Relaxed structures: P-3m1 Pr2O3(01-11) on Cmc21 Si2N2O(100)

3 cells of Pr2O3(01-11) on 3 of Si2N2O(100), with [1-213] along [01-1]; the film is strained by +4.5% and −5.0% in the plane and +1.0% along its normal. The learned potential PET-MAD placed the film on the substrate, for up to three pairs of terminations. DFT then relaxed up to 6 Å on each side of the interface, with the rest of the substrate held and the rest of the film rigid, and the same atoms of each slab alone.

The interface (60 N, 93 O, 42 Pr and 60 Si atoms), relaxed in r2SCAN+rVV10:
255
Lattice="4.8488 5.4893 0 -9.6977 5.4893 0 0 0 56" pbc="T T F"
O 0.34 1.614 6.567
O -4.509 7.104 6.567
O 0.34 7.103 6.567
Si 0.057 1.877 8.036
Si -4.791 7.366 8.036
Si 0.058 7.366 8.036
N -1.633 2.065 8.608
N -4.09 3.452 8.632
Si -2.449 3.494 8.594
N 0.759 3.452 8.632
Si 2.4 3.494 8.594
N -6.482 7.554 8.608
N -1.633 7.554 8.608
N -4.09 8.941 8.632
Si -2.449 8.983 8.594
N -6.495 4.841 9.126
N -1.646 4.841 9.126
N 3.203 4.841 9.126
N -8.952 6.225 9.224
N -4.103 6.225 9.224
N 0.746 6.225 9.224
Si -4.818 4.72 9.535
Si 0.031 4.72 9.535
Si -7.286 6.34 9.526
Si -2.437 6.34 9.526
Si 2.412 6.34 9.526
Si -4.818 10.209 9.535
O -4.625 4.321 11.099
O 0.223 4.321 11.099
O -6.991 6.635 11.099
O -2.143 6.635 11.099
O 2.706 6.635 11.099
O -4.625 9.81 11.099
Si -4.85 4.659 12.668
Si -0.001 4.659 12.668
Si -7.274 6.319 12.668
Si -2.426 6.319 12.668
Si 2.423 6.319 12.668
Si -4.85 10.149 12.668
N -6.524 4.807 13.031
N -1.675 4.807 13.031
N 3.174 4.807 13.031
N -8.949 6.172 13.031
N -4.1 6.172 13.031
N 0.749 6.172 13.031
N -1.675 2.062 13.607
N -4.1 3.427 13.607
N 0.749 3.427 13.607
N -6.524 7.551 13.607
N -1.675 7.551 13.607
N -4.1 8.916 13.607
Si -0.001 1.915 13.97
Si -2.425 3.575 13.97
Si 2.423 3.575 13.97
Si -4.85 7.404 13.97
Si -0.001 7.404 13.97
Si -2.426 9.064 13.97
O 0.255 1.574 15.538
O -2.17 3.915 15.538
O 2.679 3.915 15.538
O -4.594 7.064 15.538
O 0.255 7.063 15.538
O -2.17 9.405 15.538
Si -0.001 1.915 17.106
Si -2.425 3.575 17.106
Si 2.423 3.575 17.106
Si -4.85 7.404 17.106
Si -0.001 7.404 17.106
Si -2.426 9.064 17.106
N -1.675 2.062 17.468
N -4.1 3.427 17.468
N 0.749 3.427 17.468
N -6.524 7.551 17.468
N -1.675 7.551 17.468
N -4.1 8.916 17.468
N -6.524 4.807 18.045
N -1.675 4.807 18.045
N 3.174 4.807 18.045
N -8.949 6.172 18.045
N -4.1 6.172 18.045
N 0.749 6.172 18.045
Si -4.85 4.659 18.407
Si -0.001 4.659 18.407
Si -7.274 6.319 18.407
Si -2.426 6.319 18.407
Si 2.423 6.319 18.407
Si -4.85 10.149 18.407
O -4.594 4.319 19.975
O 0.255 4.319 19.975
O -7.019 6.66 19.975
O -2.17 6.66 19.975
O 2.679 6.66 19.975
O -4.594 9.808 19.975
Si -4.85 4.659 21.543
Si -0.001 4.659 21.543
Si -7.274 6.319 21.543
Si -2.426 6.319 21.543
Si 2.423 6.319 21.543
Si -4.85 10.149 21.543
N -6.524 4.807 21.905
N -1.675 4.807 21.905
N 3.174 4.807 21.905
N -8.949 6.172 21.905
N -4.1 6.172 21.905
N 0.749 6.172 21.905
N -1.675 2.062 22.482
N -4.1 3.427 22.482
N 0.749 3.427 22.482
N -6.524 7.551 22.482
N -1.675 7.551 22.482
N -4.1 8.916 22.482
Si -0.001 1.915 22.844
Si -2.425 3.575 22.844
Si 2.423 3.575 22.844
Si -4.85 7.404 22.844
Si -0.001 7.404 22.844
Si -2.426 9.064 22.844
O 0.288 1.55 24.399
O 2.693 3.917 24.418
O -2.142 3.957 24.38
O 0.21 6.998 24.418
O -4.618 7.105 24.414
O -2.181 9.387 24.43
Si -0.005 1.931 25.946
Si -2.446 3.55 25.91
Si 2.406 3.614 25.992
Si -4.869 7.447 25.978
Si -0.039 7.357 25.993
Si -2.441 9.068 26.009
N -4.125 3.4 26.237
N -1.698 2.039 26.251
N 0.727 3.451 26.306
N -1.701 7.548 26.402
N -6.532 7.591 26.393
N -4.122 8.959 26.375
N -4.121 6.182 26.843
N -1.726 4.753 26.888
N -6.528 4.809 26.968
N 3.127 4.848 26.97
N -8.956 6.246 26.962
N 0.692 6.153 27.026
Si -4.816 4.654 27.202
Si -0.062 4.59 27.338
Si -2.464 6.274 27.304
Si 2.397 6.393 27.328
Si -4.874 10.207 27.322
Si -7.26 6.35 27.353
O -4.41 4.325 28.732
O -2.224 1.471 28.846
O -0.015 4.06 28.888
O -2.294 6.316 28.89
O -4.664 10.081 28.898
O -7.08 6.622 28.964
Pr -2.446 3.7 29.889
Pr 0.434 1.389 30.065
Pr -5.893 4.967 30.39
Pr 1.068 5.549 30.61
Pr -5.577 8.919 30.704
O -0.007 8.04 30.82
O 3.444 5.641 31.034
Pr -2.268 7.266 30.958
O -3.105 9.48 30.996
O 1.76 3.296 31.075
O -1.218 5.175 31.272
O -4.633 6.78 31.26
O -2.337 2.851 32.2
O 0.846 1.068 32.346
O -5.697 4.647 32.677
Pr -1.369 0.947 33.224
Pr -4.506 2.739 33.219
Pr -7.925 4.619 33.289
O 1.077 5.582 33.271
O -5.437 9.08 33.339
O -2.196 7.238 33.448
Pr 1.816 2.931 33.477
Pr -1.358 4.74 33.552
Pr -4.664 6.528 33.682
O -0.33 2.824 34.377
O -3.513 4.591 34.382
O -6.879 6.528 34.411
O 3.376 5.884 35.517
O 0.143 7.714 35.517
O -3.089 9.544 35.517
Pr 1.155 5.771 36.227
Pr -2.078 7.601 36.227
Pr -5.31 9.431 36.227
O 1.97 3.108 36.459
O -1.262 4.938 36.459
O -4.495 6.768 36.459
Pr -0.448 2.273 36.682
Pr -3.681 4.103 36.682
Pr -6.913 5.932 36.682
O -2.668 2.162 37.396
O -5.9 3.992 37.396
O -9.133 5.822 37.396
O 0.993 5.281 38.482
O -2.239 7.111 38.482
O -5.472 8.941 38.482
Pr 2.005 3.338 39.192
Pr -1.228 5.168 39.192
Pr -4.46 6.997 39.192
O -0.412 2.505 39.423
O -3.645 4.335 39.423
O -6.877 6.165 39.423
Pr -2.831 1.67 39.647
Pr -6.063 3.499 39.647
Pr -9.296 5.329 39.647
O 3.031 5.219 40.361
O -0.201 7.048 40.361
O -3.434 8.878 40.361
O 1.843 2.848 41.446
O -1.389 4.678 41.446
O -4.622 6.508 41.446
Pr -0.378 2.735 42.157
Pr -3.61 4.564 42.157
Pr -6.843 6.394 42.157
O -2.795 1.902 42.388
O -6.027 3.732 42.388
O -9.26 5.561 42.388
Pr 2.868 4.726 42.612
Pr -0.364 6.556 42.612
Pr -3.597 8.385 42.612
O 0.649 4.615 43.325
O -2.584 6.445 43.325
O -5.817 8.275 43.325
O -0.486 2.259 44.454
O -3.719 4.089 44.454
O -6.951 5.918 44.454
Pr -2.686 2.138 45.181
Pr -5.919 3.967 45.181
Pr -9.151 5.797 45.181
O 2.981 4.951 45.521
O -0.252 6.781 45.521
O -3.484 8.61 45.521
Pr 0.533 4.175 45.674
Pr -2.7 6.005 45.674
Pr -5.932 7.834 45.674
O 1.543 2.184 46.401
O -1.689 4.014 46.401
O -4.922 5.843 46.401
O -2.749 1.674 47.444
O -5.982 3.504 47.444
O -9.215 5.333 47.444
Pr 3.124 5.211 48.176
Pr -0.109 7.04 48.176
Pr -3.342 8.87 48.176
O 0.678 4.603 48.253
O -2.555 6.432 48.253
O -5.788 8.262 48.253
Pr -1.732 3.492 48.678
Pr -4.964 5.322 48.678
Pr -8.197 7.151 48.678
O -0.7 1.561 49.348
O -3.933 3.391 49.348
O -7.165 5.221 49.348

The strained slab of P-3m1 Pr2O3(01-11) alone (63 O and 42 Pr atoms), relaxed in r2SCAN+rVV10:
105
Lattice="4.8488 5.4893 0 -9.6977 5.4893 0 0 0 33.6" pbc="T T F"
O -0.134 3.469 6.916
O -3.367 5.299 6.916
O -6.6 7.128 6.915
Pr 0.909 1.562 7.628
Pr -2.323 3.392 7.628
Pr -5.556 5.222 7.628
O 3.356 5.899 8.022
O 0.123 7.729 8.022
O -3.11 9.558 8.022
Pr 0.892 5.299 8.119
Pr -2.341 7.128 8.119
Pr -5.573 8.958 8.118
O 1.918 3.351 8.836
O -1.315 5.181 8.836
O -4.548 7.011 8.836
O 0.856 0.994 9.873
O -2.377 2.824 9.873
O -5.609 4.654 9.873
Pr -1.36 0.848 10.581
Pr -4.593 2.678 10.581
Pr -7.825 4.507 10.581
O 1.032 5.541 10.755
O -2.201 7.37 10.755
O -5.433 9.2 10.755
Pr 1.846 2.866 11.082
Pr -1.387 4.696 11.082
Pr -4.619 6.525 11.082
O -0.346 2.761 11.799
O -3.579 4.591 11.799
O -6.811 6.421 11.799
O 3.367 5.881 12.897
O 0.135 7.711 12.897
O -3.098 9.54 12.897
Pr 1.146 5.768 13.607
Pr -2.086 7.597 13.607
Pr -5.319 9.427 13.607
O 1.962 3.105 13.838
O -1.271 4.935 13.838
O -4.503 6.764 13.838
Pr -0.457 2.269 14.062
Pr -3.689 4.099 14.062
Pr -6.922 5.929 14.062
O -2.676 2.159 14.776
O -5.909 3.989 14.776
O -9.141 5.819 14.776
O 0.985 5.278 15.861
O -2.248 7.107 15.861
O -5.48 8.937 15.861
Pr 1.996 3.335 16.572
Pr -1.236 5.164 16.572
Pr -4.469 6.994 16.572
O -0.421 2.502 16.803
O -3.653 4.332 16.803
O -6.886 6.161 16.803
Pr -2.839 1.666 17.027
Pr -6.072 3.496 17.027
Pr -9.304 5.326 17.027
O 3.023 5.215 17.741
O -0.21 7.045 17.741
O -3.442 8.875 17.741
O 1.835 2.845 18.826
O -1.398 4.674 18.826
O -4.63 6.504 18.826
Pr -0.386 2.731 19.537
Pr -3.619 4.561 19.537
Pr -6.851 6.391 19.537
O -2.803 1.899 19.768
O -6.036 3.728 19.768
O -9.268 5.558 19.768
Pr 2.86 4.723 19.992
Pr -0.373 6.552 19.992
Pr -3.605 8.382 19.992
O 0.64 4.612 20.705
O -2.592 6.442 20.705
O -5.825 8.272 20.705
O -0.494 2.255 21.834
O -3.727 4.085 21.834
O -6.96 5.915 21.834
Pr -2.695 2.134 22.561
Pr -5.927 3.964 22.561
Pr -9.16 5.794 22.561
O 2.972 4.947 22.901
O -0.26 6.777 22.901
O -3.493 8.607 22.901
Pr 0.524 4.171 23.054
Pr -2.708 6.001 23.054
Pr -5.941 7.831 23.054
O 1.535 2.18 23.781
O -1.698 4.01 23.781
O -4.93 5.84 23.781
O -2.758 1.67 24.824
O -5.99 3.5 24.824
O -9.223 5.33 24.824
O 0.669 4.599 25.633
Pr 3.115 5.207 25.556
O -2.563 6.429 25.633
Pr -0.117 7.037 25.556
O -5.796 8.259 25.633
Pr -3.35 8.867 25.556
Pr -1.74 3.488 26.058
Pr -4.973 5.318 26.058
Pr -8.205 7.148 26.058
O -0.708 1.558 26.728
O -3.941 3.387 26.728
O -7.174 5.217 26.728
